Relaxed structures: amorphous SiO2/HfO2 with an oxide layer of 50% Bi and 50% Na

Each slab has the added oxide between SiO2 below and HfO2 above. Learned potentials melted, quenched and relaxed it. DFT then relaxed only its middle, for up to 12 steps.

A slab (Bi4Hf24Na4O104Si24), relaxed in r2SCAN:
160
Lattice="10.5 0 0 0 10.5 0 0 0 29" pbc="T T F"
O 4.412 6.795 5.28
O 7.144 5.593 5.381
O 6.762 8.245 5.42
O 9.366 8.758 5.428
O 7.743 0.365 5.614
O 1.712 7.989 5.61
O 1.966 5.513 5.816
Si 6.051 6.814 5.795
O 9.973 4.476 5.862
Si 2.872 6.86 6.001
Si 7.913 9.271 6.009
O 7.751 3.126 6.159
Si 8.308 4.665 6.185
Si 0.274 8.526 6.248
O 5.55 1.588 6.29
Si 7.18 1.645 6.489
Si 0.908 4.649 6.722
O 0.64 10.018 6.739
O 3.124 0.401 6.84
O 1.903 3.441 7.245
Si 4.538 0.977 7.408
O 5.881 6.712 7.407
O 10.245 7.582 7.448
O 8.402 5.485 7.582
O 3.268 7.054 7.578
Si 1.796 0.036 7.71
O 7.734 9.245 7.657
O 4.245 4.676 7.783
O 7.498 1.3 8.067
O 0.429 5.288 8.154
Si 4.544 6.226 8.165
Si 9.655 6.299 8.233
Si 3.195 3.532 8.257
O 5.365 10.351 8.258
O 4.045 2.17 8.366
O 1.057 1.199 8.605
Si 6.973 10.341 8.616
O 2.264 9.379 8.756
O 2.405 3.302 9.721
O 9.204 6.707 9.708
O 4.748 6.326 9.754
Si 1.522 1.952 10.01
O 10.375 9.668 10.135
O 7.613 10.211 10.087
Si 1.519 9.651 10.186
O 2.159 0.578 10.752
Si 8.964 9.828 10.947
O 0.27 2.335 10.95
O 7.009 6.126 11.136
Si 8.471 6.815 11.143
O 1.965 8.41 11.082
Si 5.358 6.093 11.255
O 8.498 8.393 11.568
O 4.754 4.755 11.919
O 5.257 2.106 11.961
O 9.24 0.486 12.067
O 4.988 7.44 12.076
O 9.4 6.057 12.233
Na 4.034 0.34 12.409
Si 10.242 1.802 12.417
Na 7.326 2.493 12.611
O 1.674 6.228 12.618
Si 1.883 7.858 12.574
Si 4.733 3.32 12.833
O 9.404 2.883 13.212
Si 0.114 6.413 13.228
O 1.028 1.33 13.308
O 0.394 8.09 13.287
O 3.224 2.85 13.423
O 3.081 8.587 13.369
Si 4.616 7.947 13.593
O 5.534 9.189 14.029
O 5.733 3.612 14.084
Si 2.089 2.114 14.342
O 4.452 6.654 14.504
O 10.479 5.723 14.632
Bi 7.637 9.377 14.644
O 1.289 3.276 15.153
Na 2.29 5.746 15.22
O 2.622 0.873 15.277
Bi 9.812 3.838 15.405
Bi 1.195 9.61 15.597
Bi 5.572 5.325 15.683
Na 5.549 1.919 15.805
O 7.679 7.715 15.85
O 7.566 0.553 15.855
O 2.293 7.965 16.038
O 3.822 4.302 16.09
O 9.844 5.129 17.367
O 4.683 6.444 17.466
O 9.333 9.441 17.534
O 9.427 2.385 17.635
O 4.249 2.174 17.709
O 6.912 2.543 17.74
O 1.417 9.866 17.657
O 1.707 2.34 17.818
O 1.989 5.779 17.756
O 4.004 9.458 17.819
Hf 8.113 0.661 17.906
Hf 2.995 3.941 17.875
O 7.232 5.815 17.895
Hf 3.071 7.599 17.946
Hf 8.026 7.81 17.851
O 6.801 9.441 17.874
Hf 2.988 0.682 18.238
Hf 8.274 4.065 18.289
Hf 0.432 5.768 19.119
O 9.684 7.458 19.058
O 4.46 4.248 19.212
Hf 0.178 9.352 19.203
Hf 0.295 2.337 19.28
Hf 5.57 2.398 19.294
Hf 5.645 5.985 19.275
Hf 5.441 9.389 19.35
O 9.622 0.602 19.423
O 1.661 7.715 19.542
O 4.38 7.622 19.616
O 4.385 0.665 19.707
O 6.927 0.741 19.664
O 1.689 4.098 19.685
O 9.655 4.101 19.697
O 6.93 7.677 19.698
O 1.653 0.636 19.782
O 6.894 4.127 19.806
O 0.525 2.4 21.377
O 5.771 2.401 21.401
O 0.523 5.899 21.377
O 5.77 5.901 21.399
O 0.523 9.399 21.377
O 5.77 9.4 21.401
O 3.053 2.393 21.586
O 8.298 2.402 21.584
O 3.051 5.895 21.583
O 8.297 5.9 21.585
O 3.052 9.396 21.586
O 8.295 9.401 21.587
Hf 1.938 0.645 21.865
Hf 7.182 0.651 21.882
Hf 1.938 4.144 21.862
Hf 7.182 4.15 21.883
Hf 1.937 7.646 21.862
Hf 7.182 7.649 21.882
Hf 4.518 2.394 22.984
Hf 9.775 2.399 22.964
Hf 4.517 5.894 22.982
Hf 9.775 5.898 22.964
Hf 4.518 9.394 22.984
Hf 9.774 9.399 22.964
O 0.565 0.649 23.332
O 0.568 4.146 23.332
O 0.567 7.65 23.331
O 3.369 0.644 23.405
O 5.813 0.648 23.356
O 8.627 0.652 23.399
O 3.37 4.145 23.399
O 5.813 4.148 23.358
O 8.628 4.151 23.4
O 3.37 7.644 23.4
O 5.813 7.646 23.357
O 8.628 7.649 23.399

A slab (Bi4Hf24Na4O104Si24), relaxed in r2SCAN:
160
Lattice="10.5 0 0 0 10.5 0 0 0 29" pbc="T T F"
O 4.008 6.889 5.347
O 0.987 2.714 5.485
O 1.86 5.415 5.473
O 1.375 8.033 5.531
O 0.278 0.039 5.678
O 5.607 4.732 5.717
O 6.736 7.254 5.732
Si 2.464 6.873 5.944
O 9.162 8.438 5.885
Si 5.41 6.345 6.041
O 5.872 1.86 6.068
Si 0.933 4.253 6.107
O 9.908 4.815 6.212
Si 0.179 8.973 6.184
Si 1.073 1.298 6.337
O 6.916 9.828 6.331
Si 6.163 3.413 6.535
Si 7.649 8.38 6.523
O 2.594 0.757 6.558
O 7.766 3.491 6.553
Si 6.219 0.589 7.065
Si 8.824 4.387 7.353
O 1.383 4.031 7.636
O 5.21 6.527 7.64
O 2.664 7.051 7.564
O 4.829 0.07 7.761
O 0.377 8.959 7.782
O 0.527 1.597 7.867
Si 3.307 0.58 8.013
O 5.564 3.476 8.035
O 8.032 5.595 8.033
O 7.77 8.082 8.133
O 7.292 1.156 8.177
Si 3.836 6.4 8.491
O 3.392 2.081 8.635
Si 0.557 3.048 8.615
O 9.531 3.603 8.593
O 3.46 4.846 8.614
Si 4.21 3.451 8.899
O 2.446 10.055 8.975
Si 8.118 6.854 9.138
Si 1.075 9.224 9.208
Si 7.332 0.808 9.765
Na 0.85 5.878 9.825
O 9.494 6.877 9.865
O 3.818 6.681 10.07
O 1.789 8.062 10.118
O 1.041 3.172 10.159
O 6.795 7.109 10.151
O 4.632 8.974 10.162
O 7.049 9.773 10.191
O 0.076 9.95 10.181
O 8.772 1.23 10.349
O 6.243 1.683 10.537
O 4.665 3.651 10.461
Si 3.341 8.11 10.667
Si 6.154 8.506 10.658
Si 9.734 0.287 11.24
Si 5.832 2.995 11.374
Si 0.573 2.936 11.742
O 7.08 3.957 11.783
O 0.26 1.335 11.972
O 9.763 3.854 12.01
O 3.301 8.155 12.264
O 5.957 8.386 12.291
O 8.92 9.863 12.26
O 5.129 2.394 12.688
O 1.781 3.087 12.773
Si 8.336 3.751 12.855
Na 6.768 0.16 13.209
Si 4.614 8.274 13.281
O 8.151 2.243 13.417
Na 2.921 4.94 13.373
O 0.954 9.898 13.684
Bi 9.713 8.881 13.932
Hf 1.562 1.236 14.088
O 8.356 4.83 14.08
O 4.501 6.917 14.133
O 4.619 9.636 14.103
Si 4.931 2.5 14.287
O 3.486 1.833 14.646
O 4.872 4.069 14.655
O 0.116 2.127 14.893
O 5.973 1.514 15.039
O 8.567 10.181 15.022
Bi 8.584 1.727 15.464
Hf 4.635 5.698 15.721
O 2.639 5.532 15.811
Bi 4.418 0.164 16.048
O 2.01 0.303 16.003
O 6.52 6.644 16.045
Hf 8.105 5.33 16.053
O 6.945 3.901 16.516
Bi 1.489 3.947 16.917
O 9.893 4.775 16.881
Na 1.561 7.297 17.156
O 4.849 8.622 17.521
O 4.849 1.933 17.617
O 0.018 8.977 17.554
Hf 1.014 0.166 17.695
O 10.483 1.832 17.659
O 4.682 5.624 17.787
O 8.137 6.221 18.022
Hf 6.367 7.318 18.049
Hf 6.539 2.978 18.237
O 7.683 1.401 18.333
O 1.341 5.449 18.395
O 7.548 8.786 18.62
O 2.69 0.112 18.798
O 2.807 3.504 18.873
Hf 9.729 5.264 19.022
O 8.186 3.794 19.138
O 2.703 7.417 19.21
Hf 9.361 8.809 19.228
Hf 3.864 1.853 19.335
Hf 9.308 2.037 19.302
Hf 3.337 5.522 19.299
Hf 3.992 8.943 19.318
O 10.283 0.119 19.686
O 5.057 0.149 19.845
O 5.295 3.409 19.786
O 0.073 3.571 19.817
O 10.212 7.105 19.771
O 5.298 7.234 19.786
O 3.991 1.867 21.421
O 9.242 1.87 21.41
O 3.991 5.366 21.421
O 9.245 5.372 21.407
O 3.988 8.874 21.422
O 9.242 8.881 21.407
O 1.273 1.871 21.613
O 6.52 1.868 21.615
O 1.274 5.368 21.609
O 6.52 5.371 21.608
O 1.271 8.873 21.614
O 6.517 8.871 21.608
Hf 0.157 0.123 21.895
Hf 5.403 0.12 21.904
Hf 0.159 3.619 21.892
Hf 5.406 3.619 21.901
Hf 0.161 7.12 21.89
Hf 5.405 7.12 21.902
Hf 2.743 1.868 23.007
Hf 7.997 1.869 22.998
Hf 2.742 5.366 23.005
Hf 7.996 5.371 22.992
Hf 2.741 8.87 23.008
Hf 7.995 8.871 22.994
O 1.595 0.121 23.428
O 4.039 0.119 23.383
O 6.849 0.118 23.427
O 9.291 0.123 23.37
O 1.595 3.62 23.428
O 4.04 3.616 23.378
O 6.85 3.624 23.423
O 9.29 3.622 23.363
O 1.598 7.117 23.423
O 4.04 7.119 23.378
O 6.851 7.122 23.421
O 9.293 7.123 23.36

A slab (Bi4Hf24Na4O104Si24), relaxed in r2SCAN:
160
Lattice="10.5 0 0 0 10.5 0 0 0 29" pbc="T T F"
O 7.545 0.778 5.258
O 10.329 0.141 5.374
O 1.851 8.677 5.485
O 4.796 1.503 5.601
O 2.401 5.958 5.703
O 2.276 0.732 5.751
O 6.737 3.185 5.769
Si 8.825 0.057 5.986
Si 6.364 1.635 6.014
O 4.416 7.71 5.987
O 8.548 8.969 5.981
Si 2.773 7.508 6.139
Si 1.202 10.078 6.079
O 6.147 5.694 6.181
O 2.776 3.269 6.261
Si 3.366 1.736 6.368
O 0.393 4.509 6.717
Si 2.027 4.667 6.671
Si 6.69 4.343 6.882
O 9.346 6.672 6.922
Si 5.548 6.995 6.943
Si 8.456 7.984 7.247
O 8.212 4.478 7.425
O 8.913 0.657 7.518
Si 9.656 5.201 7.533
O 6.854 7.806 7.455
O 6.475 1.238 7.597
O 2.497 7.604 7.738
O 0.888 9.844 7.669
O 3.584 1.217 7.884
O 5.593 3.934 8.024
O 2.55 5.073 8.159
O 4.798 6.534 8.303
Si 7.773 1.135 8.58
Si 3.217 6.475 8.649
O 9.142 8.653 8.551
Si 0.05 9.358 8.972
O 10.115 5.268 9.08
Si 4.081 1.239 9.441
O 7.28 10.374 9.545
O 8.193 2.332 9.571
Si 5.219 3.881 9.614
O 5.333 2.254 9.84
O 0.844 8.195 9.784
O 4.631 10.27 9.873
O 10.397 0.118 9.99
O 3.755 4.106 10.247
O 5.97 5.246 10.208
O 3.488 6.755 10.217
O 5.954 8.032 10.217
O 2.804 1.704 10.332
Si 6.074 9.664 10.372
Si 10.462 4.845 10.609
Si 5.118 6.668 10.566
O 1.256 3.917 10.677
Si 2.66 3.185 11.096
Si 8.321 2.582 11.212
O 9.254 3.97 11.275
Si 0.564 7.84 11.345
O 0.082 6.267 11.451
Si 10.138 0.057 11.61
O 9.887 8.919 11.843
O 9.009 1.216 11.872
O 6.324 9.983 11.933
O 7.068 2.94 12.098
Na 7.323 5.185 12.212
O 5.125 6.511 12.163
O 1.903 8.112 12.199
O 0.803 0.47 12.647
O 2.913 3.056 12.635
Na 5.033 2.533 13.102
Bi 2.602 9.977 13.142
Si 6.176 9.88 13.561
Si 5.236 6.972 13.696
O 5.139 8.606 13.803
O 6.771 6.494 14.07
O 5.714 0.737 14.207
Na 7.984 1.402 14.174
O 7.606 9.41 14.238
O 4.042 6.33 14.528
Bi 1.989 6.78 14.542
O 1.894 8.88 14.708
Bi 0.747 2.532 15.281
Hf 7.593 7.761 15.378
O 2.21 1.212 15.732
O 9.666 1.246 15.732
Na 0.11 9.469 15.865
O 9.218 7.145 16.259
O 2.14 6.992 16.546
O 6.152 7.467 16.558
O 0.657 2.645 17.465
O 4.137 2.355 17.639
O 8.126 10.069 17.628
Bi 5.88 1.056 17.691
O 7.721 2.318 17.657
O 3.833 10.193 17.745
Hf 2.448 1.193 17.785
Hf 9.413 1.218 17.82
O 4.187 4.994 17.834
O 7.674 4.972 17.769
O 0.678 10.458 17.832
O 0.637 5.394 18.072
Hf 5.932 6.157 18.062
Hf 9.265 6.287 18.149
Hf 2.63 6.325 18.271
O 4.486 7.345 18.791
O 7.416 7.254 18.941
O 9.764 7.991 19.047
Hf 4.178 3.594 19.344
Hf 7.665 3.606 19.34
Hf 0.669 3.788 19.348
O 2.168 7.972 19.32
O 2.343 2.571 19.391
O 9.501 2.57 19.432
Hf 4 9.146 19.4
Hf 7.867 9.117 19.357
O 5.918 2.419 19.488
Hf 0.692 9.31 19.465
O 5.953 9.989 19.67
O 5.936 4.966 19.84
O 2.464 5.032 19.9
O 9.332 5.067 19.872
O 9.421 10.429 19.892
O 2.421 10.458 19.902
O 0.671 3.898 21.533
O 4.172 3.897 21.53
O 7.675 3.899 21.528
O 0.664 9.149 21.526
O 4.173 9.147 21.526
O 7.683 9.149 21.526
O 0.671 1.176 21.72
O 4.173 1.173 21.721
O 7.674 1.176 21.717
O 0.67 6.424 21.722
O 4.171 6.422 21.722
O 7.672 6.425 21.717
Hf 2.42 0.062 22.009
Hf 5.925 0.06 22.007
Hf 9.422 0.057 22.011
Hf 2.419 5.308 22.015
Hf 5.922 5.309 22.012
Hf 9.42 5.307 22.013
Hf 0.671 2.642 23.115
Hf 4.173 2.644 23.112
Hf 7.674 2.643 23.111
Hf 0.669 7.896 23.11
Hf 4.172 7.895 23.109
Hf 7.674 7.895 23.108
O 2.422 1.496 23.536
O 5.923 1.496 23.535
O 9.422 1.492 23.538
O 2.422 3.938 23.488
O 5.924 3.937 23.483
O 9.418 3.935 23.487
O 2.42 6.749 23.537
O 5.922 6.747 23.536
O 9.419 6.743 23.538
O 2.418 9.188 23.477
O 5.925 9.188 23.477
O 9.423 9.187 23.488

A slab (Bi4Hf24Na4O104Si24), relaxed in r2SCAN:
160
Lattice="10.5 0 0 0 10.5 0 0 0 29" pbc="T T F"
O 6.318 6.711 5.44
O 3.939 5.173 5.463
O 8.316 8.392 5.619
O 1.421 1.264 5.694
O 9.181 1.003 5.76
O 1.202 4.577 5.759
O 3.978 0.631 5.895
O 5.67 9.144 5.927
O 0.269 9.429 5.895
O 8.992 4.563 5.957
O 10.44 6.802 5.966
O 6.534 1.057 6.119
Si 5.37 5.598 6.132
Si 6.825 8.054 6.202
Si 0.126 0.5 6.278
O 6.305 4.277 6.288
Si 9.786 8.22 6.325
Si 2.709 4.539 6.351
Si 10.389 5.257 6.439
Si 5.329 0.082 6.569
Si 2.78 1.459 6.563
O 3.137 3.019 6.648
Si 7.97 1.132 6.842
Si 7.769 4.099 6.947
O 8.038 2.604 7.477
O 4.993 6.322 7.533
O 2.613 5.385 7.735
O 7.034 8.044 7.83
O 0.086 0.824 7.89
O 9.595 8.329 7.941
O 8.042 10.459 7.954
O 2.591 0.856 8.064
O 10.423 5.112 8.074
O 5.168 0.045 8.192
O 7.86 4.992 8.296
Si 8.206 8.943 8.519
Si 3.793 6.082 8.576
Si 1.27 0.757 8.991
Si 9.235 4.966 9.166
O 3.337 7.511 9.273
O 4.269 5.127 9.727
Si 5.32 0.117 9.763
O 9.312 3.654 10.039
O 1.592 10.005 9.964
O 0.657 1.801 10.117
Na 6.017 4.063 10.124
O 8.241 8.655 10.096
O 9.325 6.234 10.153
O 6.854 0.302 10.265
O 4.564 1.44 10.36
O 4.702 9.341 10.51
Si 3.79 8.008 10.735
Si 8.55 7.342 11.003
Si 10.04 2.606 11.062
O 8.63 1.771 11.478
O 7.194 6.689 11.551
Si 1.869 9.887 11.559
Si 7.454 0.698 11.724
O 4.608 7.083 11.748
O 2.498 8.408 11.675
Si 4.376 1.354 11.976
O 2.991 0.452 12.177
O 9.54 7.836 12.19
O 0.286 3.231 12.3
O 0.476 10.063 12.404
O 5.971 1.043 12.518
O 5.692 4.805 12.479
Si 5.882 6.459 12.485
O 3.975 2.777 12.594
O 8.198 10.046 12.607
Na 1.332 5.202 12.839
Si 9.613 9.276 12.929
Si 4.665 3.984 13.449
Na 1.452 1.748 13.554
O 6.067 6.978 13.984
O 3.528 4.895 14.158
O 9.711 9.069 14.528
O 10.347 5.715 14.594
O 9.362 1.877 14.65
O 5.431 3.379 14.749
O 4.064 0.036 15.006
Na 6.156 1.125 14.986
Bi 7.165 5.462 15.298
O 1.194 0.359 15.558
O 2.389 2.803 15.636
Bi 10.287 3.657 15.568
O 1.82 7.868 15.583
Bi 3.93 8.435 15.603
Hf 9.751 0.353 15.802
Hf 0.009 7.272 15.769
Hf 3.861 4.117 16.084
O 8.351 7.04 16.263
Hf 2.871 0.89 16.358
O 7.854 0.103 16.66
O 8.578 4.319 16.723
O 5.603 5.33 16.77
O 5.878 8.543 17.067
O 4.324 2.357 17.228
O 9.962 9.018 17.225
O 9.908 1.868 17.314
O 3.062 5.396 17.417
O 3.502 9.573 17.422
O 0.218 5.913 17.477
Hf 7.795 8.519 17.578
O 1.99 1.161 18.36
Bi 7.789 1.265 18.494
Hf 8.723 5.388 18.461
O 7.262 6.87 18.688
Hf 1.702 5.68 18.781
Hf 5.008 9.196 18.817
Hf 5.639 5.597 18.875
Hf 0.405 2.248 19.024
O 7.16 4.34 18.992
Hf 0.411 8.912 19.047
O 7.016 9.847 18.994
Hf 3.604 2.314 19.064
O 1.917 3.604 19.127
O 1.847 7.638 19.08
O 9.753 0.449 19.481
O 4.412 0.523 19.54
O 9.803 3.954 19.456
O 4.449 4.055 19.549
O 4.594 7.361 19.473
O 9.593 7.554 19.455
O 0.506 5.697 21.148
O 0.508 9.195 21.149
O 0.506 2.188 21.15
O 5.756 2.189 21.152
O 5.756 5.694 21.152
O 5.757 9.195 21.152
O 3.229 2.198 21.346
O 8.478 2.199 21.346
O 3.229 5.697 21.347
O 8.477 5.698 21.344
O 3.229 9.197 21.345
O 8.48 9.196 21.345
Hf 4.344 0.447 21.635
Hf 9.594 0.448 21.633
Hf 4.343 3.948 21.639
Hf 9.592 3.949 21.635
Hf 4.344 7.449 21.636
Hf 9.594 7.447 21.633
Hf 1.758 2.195 22.735
Hf 7.009 2.195 22.736
Hf 1.758 5.697 22.734
Hf 7.009 5.697 22.736
Hf 1.758 9.196 22.734
Hf 7.01 9.196 22.736
O 0.465 0.447 23.106
O 5.716 0.448 23.108
O 0.466 3.949 23.104
O 5.716 3.946 23.11
O 0.465 7.449 23.106
O 5.716 7.45 23.108
O 2.906 0.447 23.159
O 8.157 0.446 23.159
O 2.906 3.946 23.162
O 8.157 3.948 23.162
O 2.906 7.446 23.16
O 8.157 7.445 23.16

A slab (Bi4Hf24Na4O104Si24), relaxed in r2SCAN:
160
Lattice="10.5 0 0 0 10.5 0 0 0 29" pbc="T T F"
O 1.486 5.811 5.219
O 1.448 0.438 5.513
O 2.027 2.975 5.475
O 0.643 8.482 5.575
O 9.312 0.175 5.894
O 3.98 1.221 5.89
Si 1.259 4.335 5.932
O 10.128 4.132 5.972
O 6.756 0.891 6.056
Si 1.515 7.2 6.128
O 5.111 9.277 6.136
Si 0.287 9.986 6.135
Si 2.407 1.551 6.209
O 3.102 7.544 6.342
Si 5.26 0.381 6.461
Si 8.188 0.898 6.868
Si 4.492 8.036 7.02
O 7.865 5.227 7.149
O 8.543 2.497 7.194
Si 9.067 4.085 7.227
O 5.612 6.841 7.215
O 1.867 4.511 7.435
O 0.76 6.857 7.534
O 2.063 1.444 7.839
O 0.387 9.993 7.758
Si 6.961 6.324 8.014
O 5.217 0.581 8.062
O 8.077 10.421 8.213
Si 0.943 5.465 8.355
O 7.754 7.709 8.447
O 10.018 4.666 8.478
O 4.125 8.691 8.477
Si 0.948 0.635 8.759
O 10.226 1.612 9.211
Si 7.686 9.164 9.166
Si 4.861 9.972 9.17
O 6.796 5.472 9.421
O 1.611 5.87 9.749
Na 0.233 8.407 9.816
O 6.237 9.414 9.785
O 1.543 10.408 10.028
O 8.434 3.431 10.243
O 8.714 9.072 10.382
O 3.988 10.452 10.405
Si 9.438 2.167 10.551
Si 7.762 4.889 10.625
O 2.515 8.181 10.752
O 8.899 6.035 10.915
Si 2.045 6.683 11.097
Si 2.64 9.81 11.111
O 8.557 1.006 11.26
O 0.176 2.543 11.517
Si 9.013 9.988 11.74
O 3.182 5.854 11.85
O 6.958 4.689 12.009
O 0.69 6.815 11.953
O 0.01 9.732 12.056
Si 9.756 6.154 12.306
O 2.75 10.12 12.64
O 2.052 3.712 12.838
O 9.957 4.633 12.769
Si 0.447 3.366 12.874
O 8.035 9.499 12.97
Si 3.222 4.805 13.097
O 5.631 6.74 13.098
O 4.743 4.182 13.202
Si 6.098 5.207 13.291
O 9.032 7.053 13.416
Na 4.131 1.089 13.575
Na 0.913 0.034 13.849
Si 8.56 8.456 14.116
O 0.109 2.5 14.204
Bi 4.226 7.888 14.209
O 3.038 5.589 14.484
O 5.114 9.761 14.613
O 6.839 4.99 14.739
O 9.77 9.121 14.98
O 0.484 5.117 15.081
O 7.368 8.037 15.142
O 2.747 2.357 15.371
Hf 0.812 3.382 15.891
Na 7.737 3.156 16.029
O 5.047 6.701 16
Bi 4.168 4.655 16.141
O 1.425 0.175 16.196
Hf 7.057 6.397 16.416
Bi 6.127 9.718 16.514
Si 2.53 1.299 16.591
Hf 0.359 6.166 16.728
O 6.934 1.188 16.918
O 1.264 7.929 16.903
Hf 10.293 9.615 16.855
O 2.13 4.818 17.027
O 9.015 6.83 17.091
O 9.864 4.05 17.18
O 3.838 0.768 17.35
O 8.349 9.45 17.403
O 1.657 2.28 17.594
O 6.94 4.744 17.657
O 9.621 1.013 17.939
O 6.716 7.622 18.087
O 3.755 7.908 18.109
O 4.257 4.372 18.395
Hf 7.629 0.946 18.759
O 0.589 5.893 18.784
O 0.065 8.854 18.815
Hf 1.976 7.931 18.957
Hf 8.654 8.045 18.974
Hf 2.311 4.415 19.085
O 5.724 10.006 19.145
Hf 9.456 4.474 19.163
Hf 4.312 0.946 19.334
O 5.857 2.183 19.314
Bi 0.662 1.258 19.392
Hf 5.987 4.341 19.379
Hf 5.173 7.944 19.417
O 0.552 3.359 19.619
O 8.242 2.877 19.675
O 8.456 6.14 19.807
O 2.86 9.706 19.807
O 3.011 2.552 19.855
O 2.793 6.253 19.871
O 8.175 9.769 19.889
O 5.719 6.159 19.992
O 4.355 0.963 21.464
O 9.602 0.972 21.452
O 4.359 4.465 21.462
O 9.604 4.47 21.456
O 4.359 7.958 21.467
O 9.607 7.967 21.456
O 1.828 0.958 21.648
O 1.829 4.457 21.65
O 7.075 0.973 21.656
O 7.077 4.475 21.661
O 1.833 7.957 21.655
O 7.077 7.97 21.659
Hf 2.945 2.71 21.941
Hf 8.191 2.722 21.941
Hf 2.947 6.206 21.945
Hf 8.193 6.221 21.945
Hf 2.945 9.709 21.946
Hf 8.19 9.722 21.939
Hf 0.355 0.96 23.036
Hf 5.607 0.968 23.049
Hf 0.356 4.458 23.039
Hf 0.357 7.958 23.04
Hf 5.606 4.468 23.051
Hf 5.608 7.965 23.054
O 4.312 2.717 23.418
O 9.563 2.718 23.412
O 4.309 6.209 23.427
O 9.561 6.216 23.418
O 4.309 9.715 23.425
O 9.559 9.722 23.41
O 1.504 2.707 23.463
O 6.755 2.719 23.471
O 1.502 6.205 23.464
O 6.754 6.221 23.477
O 1.5 9.708 23.463
O 6.752 9.719 23.468

A slab (Bi4Hf24Na4O104Si24), relaxed in r2SCAN:
160
Lattice="10.5 0 0 0 10.5 0 0 0 29" pbc="T T F"
O 3.78 10.468 5.203
O 1.109 0.936 5.282
O 9.047 0.356 5.492
O 6.567 9.819 5.462
O 8.426 7.992 5.62
Si 2.573 0.771 5.962
Si 8.095 9.594 5.994
Si 10.237 1.318 6.117
O 10.096 2.97 6.127
O 6.473 6.124 6.119
Si 5.128 10.182 6.127
O 3.135 2.263 6.301
O 8.878 5.301 6.366
Si 7.968 6.648 6.476
O 5.051 3.951 6.646
O 5.435 1.147 6.809
O 4.681 8.892 7.012
Si 4.541 2.48 7.097
Si 9.962 4.317 7.089
Si 5.628 5.337 7.269
O 0.673 5.413 7.368
O 2.347 10.496 7.398
O 8.275 9.634 7.606
O 10.433 0.871 7.671
O 2.32 7.533 7.787
O 4.578 6.407 7.877
O 7.896 7.128 8.045
Si 3.906 7.888 8.026
O 10.276 7.886 8.25
Si 0.96 6.769 8.262
Si 1.273 0.52 8.502
O 9.624 3.639 8.536
O 6.603 4.826 8.468
Si 8.754 8.41 8.558
O 4.354 2.448 8.703
O 1.719 2.057 8.886
O 4.194 8.518 9.48
O 8.431 1.362 9.604
Si 3.028 2.59 9.646
O 1.062 6.183 9.77
O 1.378 10.163 9.849
Si 9.099 2.821 9.853
O 8.668 9.088 10.005
O 2.801 4.13 10.069
Si 6.744 4.809 10.105
O 8.031 3.883 10.483
Si 8.13 0.047 10.611
Si 2.195 5.499 10.71
O 7.051 6.287 10.72
O 3.248 1.438 10.822
O 10.218 2.573 11.038
O 5.494 4.191 10.964
O 3.279 6.659 10.992
Si 3.982 8.118 11.033
O 6.643 10.473 11.067
Si 2.256 0.147 11.162
Na 5.568 1.783 11.311
O 3.108 9.363 11.666
O 9.126 0.326 11.899
Na 9.586 5.738 11.883
O 5.311 7.943 11.916
O 1.392 5.162 12.058
O 1.207 0.682 12.247
Si 10.246 1.428 12.245
Si 6.589 6.927 12.185
Si 5.28 4.266 12.664
O 3.713 4.588 12.938
O 7.741 7.652 12.968
O 6.068 5.643 13.068
Na 6.655 9.723 13.179
O 5.757 2.919 13.303
Si 2.213 4.855 13.463
O 10.029 2.015 13.722
O 9.777 4.633 13.805
O 1.664 3.471 14.108
O 2.007 6.079 14.444
Si 0.033 3.399 14.482
Bi 3.033 0.229 14.757
O 5.016 9.943 15.008
Bi 8.367 5.909 15.09
O 1.861 9.088 15.133
Hf 1.622 7.312 15.943
Bi 5.628 8.076 15.946
Bi 6.533 2.171 15.993
O 10.059 6.994 16.019
O 10.485 3.394 16.072
O 7.805 3.898 16.156
O 3.763 7.253 16.262
O 3.016 1.042 16.655
Na 2.342 3.595 16.779
O 7.497 6.608 16.913
O 8.135 1.454 17.12
O 1.885 6.116 17.619
Hf 9.184 3.435 17.703
O 5.397 1.635 17.807
O 5.2 8.856 17.915
Hf 9.061 7.287 18.039
O 7.876 9.031 17.98
O 10.418 8.98 17.952
O 10.362 1.803 18.14
O 4.98 5.524 18.075
O 2.661 8.864 18.102
Hf 3.825 0.075 18.222
O 9.807 5.303 18.156
Hf 9.12 0.102 18.384
Hf 3.688 7.028 18.413
O 7.487 3.604 18.957
O 2.103 3.707 19.045
Hf 0.975 5.4 19.448
O 2.353 0.448 19.487
Hf 6.28 5.322 19.487
O 7.547 7.019 19.526
Hf 6.325 1.985 19.576
Hf 1.145 2.091 19.631
Hf 1.194 8.873 19.556
Hf 6.526 8.859 19.55
O 7.613 0.335 19.709
O 5.055 0.129 19.948
O 2.293 7.035 19.905
O 10.274 7.251 19.889
O 10.336 0.055 20.046
O 5.055 7.258 20.022
O 5.187 3.619 20.098
O 10.255 3.646 20.052
O 0.958 1.911 21.662
O 6.211 1.911 21.668
O 0.961 5.407 21.661
O 6.21 5.412 21.669
O 0.96 8.908 21.662
O 6.214 8.908 21.667
O 3.686 1.913 21.864
O 8.931 1.912 21.856
O 3.684 5.414 21.863
O 8.934 5.415 21.855
O 3.683 8.915 21.864
O 8.935 8.912 21.856
Hf 10.048 0.164 22.144
Hf 10.048 3.663 22.142
Hf 10.05 7.163 22.143
Hf 4.799 0.164 22.156
Hf 4.8 3.665 22.153
Hf 4.798 7.165 22.155
Hf 2.212 1.912 23.249
Hf 2.212 5.41 23.249
Hf 7.467 5.413 23.25
Hf 2.21 8.912 23.25
Hf 7.465 1.91 23.25
Hf 7.467 8.909 23.25
O 0.919 0.162 23.617
O 6.173 0.162 23.625
O 0.918 3.663 23.617
O 6.172 3.665 23.625
O 0.918 7.163 23.617
O 6.171 7.167 23.625
O 3.359 0.163 23.679
O 8.614 0.161 23.672
O 3.36 3.663 23.677
O 8.613 3.663 23.669
O 3.358 7.163 23.678
O 8.615 7.161 23.673
